Relaxed structures from a DFT study of atomic B adsorbed on Si-terminated NiSi2(111)

They can include metastable forms and reference structures, such as a clean host or a free molecule. Learned potentials proposed many of the starting structures, and made any amorphous part.

A slab (BNi36Si72), relaxed in rev-vdW-DF2 with the first 54 atoms held:
109
Lattice="11.5344 0 0 -5.7672 9.9891 0 0 0 25" pbc="T T F"
Si 0 2.22 6
Si 3.845 2.22 6
Si 7.69 2.22 6
Si -1.922 5.55 6
Si 1.922 5.55 6
Si 5.767 5.55 6
Si -3.845 8.879 6
Si 0 8.879 6
Si 3.845 8.879 6
Ni 1.922 1.11 6.785
Ni 5.767 1.11 6.785
Ni 9.612 1.11 6.785
Ni 0 4.44 6.785
Ni 3.845 4.44 6.785
Ni 7.69 4.44 6.785
Ni -1.922 7.769 6.785
Ni 1.922 7.769 6.785
Ni 5.767 7.769 6.785
Si 0 0 7.57
Si 3.845 0 7.57
Si 7.69 0 7.57
Si -1.922 3.33 7.57
Si 1.922 3.33 7.57
Si 5.767 3.33 7.57
Si -3.845 6.659 7.57
Si 0 6.659 7.57
Si 3.845 6.659 7.57
Si 1.922 1.11 9.139
Si 5.767 1.11 9.139
Si 9.612 1.11 9.139
Si 0 4.44 9.139
Si 3.845 4.44 9.139
Si 7.69 4.44 9.139
Si -1.922 7.769 9.139
Si 1.922 7.769 9.139
Si 5.767 7.769 9.139
Ni 0 0 9.924
Ni 3.845 0 9.924
Ni 7.69 0 9.924
Ni -1.922 3.33 9.924
Ni 1.922 3.33 9.924
Ni 5.767 3.33 9.924
Ni -3.845 6.659 9.924
Ni 0 6.659 9.924
Ni 3.845 6.659 9.924
Si 0 2.22 10.709
Si 3.845 2.22 10.709
Si 7.69 2.22 10.709
Si -1.922 5.55 10.709
Si 1.922 5.55 10.709
Si 5.767 5.55 10.709
Si -3.845 8.879 10.709
Si 0 8.879 10.709
Si 3.845 8.879 10.709
Si -1.894 3.333 12.27
Si 1.978 3.33 12.274
Si 5.77 3.328 12.271
Si -3.815 6.643 12.289
Si 0.029 6.643 12.289
Si 3.872 6.611 12.274
Si -5.72 9.962 12.272
Si -1.893 9.971 12.289
Si 1.934 9.962 12.27
Ni 0.082 2.232 13.014
Ni 7.667 2.232 13.012
Ni 3.875 8.802 13.014
Ni 3.877 2.197 13.096
Ni -1.891 5.531 13.071
Ni 1.948 5.535 13.098
Ni 5.803 5.533 13.096
Ni -3.813 8.861 13.07
Ni 0.031 8.861 13.071
Si 9.64 1.094 13.537
Si 1.955 1.086 13.895
Si 5.801 1.087 13.899
Si 0.03 4.422 13.9
Si 3.876 4.422 13.901
Si 7.726 4.421 13.899
Si -1.889 7.75 13.886
Si 1.953 7.752 13.9
Si 5.804 7.753 13.895
Si 0.072 2.204 15.405
Si 7.724 2.2 15.402
Si 3.895 8.824 15.405
Si 3.896 2.172 15.498
Si -1.87 5.522 15.482
Si 1.957 5.529 15.5
Si 5.834 5.529 15.498
Si -3.793 8.849 15.482
Si 0.05 8.848 15.482
Ni 9.666 1.079 15.678
Ni 1.938 1.068 16.22
Ni 5.858 1.067 16.222
Ni 0.022 4.383 16.223
Ni 3.898 4.409 16.201
Ni 7.773 4.383 16.222
Ni -1.872 7.74 16.177
Ni 1.982 7.778 16.223
Ni 5.811 7.777 16.22
Si 1.954 3.289 16.937
Si 5.838 3.289 16.933
Si -3.796 6.629 16.931
Si 0.049 6.631 16.935
Si 3.895 6.653 16.937
Si -1.872 9.962 16.931
Si 7.962 0.098 17.072
Si 11.365 0.098 17.069
Si 9.663 3.044 17.072
B 9.663 1.081 17.737

A slab (BNi36Si72), relaxed in rev-vdW-DF2 with the first 54 atoms held:
109
Lattice="11.5344 0 0 -5.7672 9.9891 0 0 0 25" pbc="T T F"
Si 0 2.22 6
Si 3.845 2.22 6
Si 7.69 2.22 6
Si -1.922 5.55 6
Si 1.922 5.55 6
Si 5.767 5.55 6
Si -3.845 8.879 6
Si 0 8.879 6
Si 3.845 8.879 6
Ni 1.922 1.11 6.785
Ni 5.767 1.11 6.785
Ni 9.612 1.11 6.785
Ni 0 4.44 6.785
Ni 3.845 4.44 6.785
Ni 7.69 4.44 6.785
Ni -1.922 7.769 6.785
Ni 1.922 7.769 6.785
Ni 5.767 7.769 6.785
Si 0 0 7.57
Si 3.845 0 7.57
Si 7.69 0 7.57
Si -1.922 3.33 7.57
Si 1.922 3.33 7.57
Si 5.767 3.33 7.57
Si -3.845 6.659 7.57
Si 0 6.659 7.57
Si 3.845 6.659 7.57
Si 1.922 1.11 9.139
Si 5.767 1.11 9.139
Si 9.612 1.11 9.139
Si 0 4.44 9.139
Si 3.845 4.44 9.139
Si 7.69 4.44 9.139
Si -1.922 7.769 9.139
Si 1.922 7.769 9.139
Si 5.767 7.769 9.139
Ni 0 0 9.924
Ni 3.845 0 9.924
Ni 7.69 0 9.924
Ni -1.922 3.33 9.924
Ni 1.922 3.33 9.924
Ni 5.767 3.33 9.924
Ni -3.845 6.659 9.924
Ni 0 6.659 9.924
Ni 3.845 6.659 9.924
Si 0 2.22 10.709
Si 3.845 2.22 10.709
Si 7.69 2.22 10.709
Si -1.922 5.55 10.709
Si 1.922 5.55 10.709
Si 5.767 5.55 10.709
Si -3.845 8.879 10.709
Si 0 8.879 10.709
Si 3.845 8.879 10.709
Si -1.889 3.311 12.275
Si 1.946 3.318 12.276
Si 5.797 3.307 12.278
Si -3.81 6.645 12.278
Si 3.879 6.64 12.284
Si 0.034 6.664 12.269
Si -5.745 9.974 12.276
Si -1.902 9.977 12.271
Si 1.936 9.957 12.269
Ni 7.718 2.171 13.035
Ni -1.866 5.549 13.035
Ni 0.028 2.203 13.063
Ni 3.873 2.204 13.053
Ni 1.95 5.544 13.059
Ni 5.804 5.528 13.083
Ni -3.817 8.862 13.053
Ni 0.004 8.877 13.108
Ni 3.863 8.858 13.059
Si 3.865 4.42 13.845
Si 7.751 4.404 13.766
Si 5.795 7.761 13.845
Si 1.955 1.091 13.861
Si 5.789 1.109 13.905
Si 9.638 1.085 13.856
Si 0.035 4.43 13.856
Si -1.911 7.751 13.905
Si 1.937 7.761 13.866
Si 0.037 2.199 15.439
Si 3.85 2.193 15.436
Si 7.727 2.159 15.42
Si -1.851 5.547 15.42
Si 1.972 5.543 15.443
Si 3.875 8.839 15.443
Si -3.819 8.888 15.436
Si 5.823 5.518 15.476
Si -0.009 8.884 15.501
Ni 7.839 4.354 16.013
Ni 3.888 4.415 16.136
Ni 5.81 7.744 16.136
Ni 1.941 1.099 16.171
Ni 5.784 1.141 16.241
Ni 9.654 1.063 16.163
Ni 0.061 4.427 16.163
Ni -1.94 7.739 16.241
Ni 1.927 7.767 16.165
Si -1.834 3.279 16.892
Si 1.976 3.321 16.894
Si 0.017 6.638 16.904
Si 3.87 6.645 16.919
Si -5.733 9.947 16.894
Si -1.914 9.984 16.938
Si 1.95 9.985 16.904
Si 5.807 3.374 17.082
Si 7.671 6.602 17.082
B 6.949 4.867 17.695
